Relaxed structures from a DFT study of Ge (Fd-3m); in hydrostatic tension

They can include metastable forms, forms that only their symmetry keeps from distorting, and reference structures, such as a clean host or a free molecule. Many lattices were held, and may come from another functional.

The crystal (Ge), relaxed in r2SCAN with its hydrostatic tensile strain held at 0.8%:
{"group": "Fd-3m", "origin": 2, "cell": {"a": 5.726}, "sites": [["Ge", "8b", 0.125, 0.125, 0.625]]}

The crystal (Ge), relaxed in r2SCAN with its hydrostatic tensile strain held at 2%:
{"group": "Fd-3m", "origin": 2, "cell": {"a": 5.795}, "sites": [["Ge", "8b", 0.125, 0.125, 0.625]]}

The crystal (Ge), relaxed in r2SCAN with its hydrostatic tensile strain held at 4%:
{"group": "Fd-3m", "origin": 2, "cell": {"a": 5.908}, "sites": [["Ge", "8b", 0.125, 0.125, 0.625]]}

The crystal (Ge), relaxed in r2SCAN with its hydrostatic tensile strain held at 6%:
{"group": "Fd-3m", "origin": 2, "cell": {"a": 6.022}, "sites": [["Ge", "8b", 0.125, 0.125, 0.625]]}

The crystal (Ge), relaxed in r2SCAN with its hydrostatic tensile strain held at 8%:
{"group": "Fd-3m", "origin": 2, "cell": {"a": 6.135}, "sites": [["Ge", "8b", 0.125, 0.125, 0.625]]}

The crystal (Ge), relaxed in r2SCAN with its hydrostatic tensile strain held at 10%:
{"group": "Fd-3m", "origin": 2, "cell": {"a": 6.249}, "sites": [["Ge", "8b", 0.125, 0.125, 0.625]]}

The crystal (Ge), relaxed in r2SCAN with its hydrostatic tensile strain held at 12%:
{"group": "Fd-3m", "origin": 2, "cell": {"a": 6.363}, "sites": [["Ge", "8b", 0.125, 0.125, 0.625]]}

The crystal (Ge), relaxed in r2SCAN with its hydrostatic tensile strain held at 14%:
{"group": "Fd-3m", "origin": 2, "cell": {"a": 6.476}, "sites": [["Ge", "8b", 0.125, 0.125, 0.625]]}

The crystal (Ge), relaxed in r2SCAN with its hydrostatic tensile strain held at 16%:
{"group": "Fd-3m", "origin": 2, "cell": {"a": 6.59}, "sites": [["Ge", "8b", 0.125, 0.125, 0.625]]}

The crystal (Ge), relaxed in r2SCAN with its hydrostatic tensile strain held at 18%:
{"group": "Fd-3m", "origin": 2, "cell": {"a": 6.704}, "sites": [["Ge", "8b", 0.125, 0.125, 0.625]]}

The crystal (Ge), relaxed in r2SCAN with its hydrostatic tensile strain held at 20%:
{"group": "Fd-3m", "origin": 2, "cell": {"a": 6.817}, "sites": [["Ge", "8b", 0.125, 0.125, 0.625]]}

The crystal (Ge), relaxed in PBEsol with its hydrostatic tensile strain held at 0.8%:
{"group": "Fd-3m", "origin": 2, "cell": {"a": 5.721}, "sites": [["Ge", "8b", 0.125, 0.125, 0.625]]}

The crystal (Ge), relaxed in PBEsol with its hydrostatic tensile strain held at 2%:
{"group": "Fd-3m", "origin": 2, "cell": {"a": 5.789}, "sites": [["Ge", "8b", 0.125, 0.125, 0.625]]}

The crystal (Ge), relaxed in PBEsol with its hydrostatic tensile strain held at 4%:
{"group": "Fd-3m", "origin": 2, "cell": {"a": 5.902}, "sites": [["Ge", "8b", 0.125, 0.125, 0.625]]}

The crystal (Ge), relaxed in PBEsol with its hydrostatic tensile strain held at 6%:
{"group": "Fd-3m", "origin": 2, "cell": {"a": 6.016}, "sites": [["Ge", "8b", 0.125, 0.125, 0.625]]}

The crystal (Ge), relaxed in PBEsol with its hydrostatic tensile strain held at 8%:
{"group": "Fd-3m", "origin": 2, "cell": {"a": 6.129}, "sites": [["Ge", "8b", 0.125, 0.125, 0.625]]}

The crystal (Ge), relaxed in PBEsol with its hydrostatic tensile strain held at 10%:
{"group": "Fd-3m", "origin": 2, "cell": {"a": 6.243}, "sites": [["Ge", "8b", 0.125, 0.125, 0.625]]}

The crystal (Ge), relaxed in PBEsol with its hydrostatic tensile strain held at 12%:
{"group": "Fd-3m", "origin": 2, "cell": {"a": 6.356}, "sites": [["Ge", "8b", 0.125, 0.125, 0.625]]}

The crystal (Ge), relaxed in PBEsol with its hydrostatic tensile strain held at 14%:
{"group": "Fd-3m", "origin": 2, "cell": {"a": 6.47}, "sites": [["Ge", "8b", 0.125, 0.125, 0.625]]}

The crystal (Ge), relaxed in PBEsol with its hydrostatic tensile strain held at 16%:
{"group": "Fd-3m", "origin": 2, "cell": {"a": 6.583}, "sites": [["Ge", "8b", 0.125, 0.125, 0.625]]}

The crystal (Ge), relaxed in PBEsol with its hydrostatic tensile strain held at 18%:
{"group": "Fd-3m", "origin": 2, "cell": {"a": 6.697}, "sites": [["Ge", "8b", 0.125, 0.125, 0.625]]}

The crystal (Ge), relaxed in PBEsol with its hydrostatic tensile strain held at 20%:
{"group": "Fd-3m", "origin": 2, "cell": {"a": 6.81}, "sites": [["Ge", "8b", 0.125, 0.125, 0.625]]}

The crystal (Ge), relaxed in RPBE with its hydrostatic tensile strain held at 0.8%:
{"group": "Fd-3m", "origin": 2, "cell": {"a": 5.865}, "sites": [["Ge", "8b", 0.125, 0.125, 0.625]]}

The crystal (Ge), relaxed in RPBE with its hydrostatic tensile strain held at 2%:
{"group": "Fd-3m", "origin": 2, "cell": {"a": 5.934}, "sites": [["Ge", "8b", 0.125, 0.125, 0.625]]}

The crystal (Ge), relaxed in RPBE with its hydrostatic tensile strain held at 4%:
{"group": "Fd-3m", "origin": 2, "cell": {"a": 6.051}, "sites": [["Ge", "8b", 0.125, 0.125, 0.625]]}

The crystal (Ge), relaxed in RPBE with its hydrostatic tensile strain held at 6%:
{"group": "Fd-3m", "origin": 2, "cell": {"a": 6.167}, "sites": [["Ge", "8b", 0.125, 0.125, 0.625]]}

The crystal (Ge), relaxed in RPBE with its hydrostatic tensile strain held at 8%:
{"group": "Fd-3m", "origin": 2, "cell": {"a": 6.283}, "sites": [["Ge", "8b", 0.125, 0.125, 0.625]]}

The crystal (Ge), relaxed in RPBE with its hydrostatic tensile strain held at 10%:
{"group": "Fd-3m", "origin": 2, "cell": {"a": 6.4}, "sites": [["Ge", "8b", 0.125, 0.125, 0.625]]}

The crystal (Ge), relaxed in RPBE with its hydrostatic tensile strain held at 12%:
{"group": "Fd-3m", "origin": 2, "cell": {"a": 6.516}, "sites": [["Ge", "8b", 0.125, 0.125, 0.625]]}

The crystal (Ge), relaxed in RPBE with its hydrostatic tensile strain held at 14%:
{"group": "Fd-3m", "origin": 2, "cell": {"a": 6.633}, "sites": [["Ge", "8b", 0.125, 0.125, 0.625]]}

The crystal (Ge), relaxed in RPBE with its hydrostatic tensile strain held at 16%:
{"group": "Fd-3m", "origin": 2, "cell": {"a": 6.749}, "sites": [["Ge", "8b", 0.125, 0.125, 0.625]]}

The crystal (Ge), relaxed in RPBE with its hydrostatic tensile strain held at 18%:
{"group": "Fd-3m", "origin": 2, "cell": {"a": 6.865}, "sites": [["Ge", "8b", 0.125, 0.125, 0.625]]}

The crystal (Ge), relaxed in RPBE with its hydrostatic tensile strain held at 20%:
{"group": "Fd-3m", "origin": 2, "cell": {"a": 6.982}, "sites": [["Ge", "8b", 0.125, 0.125, 0.625]]}
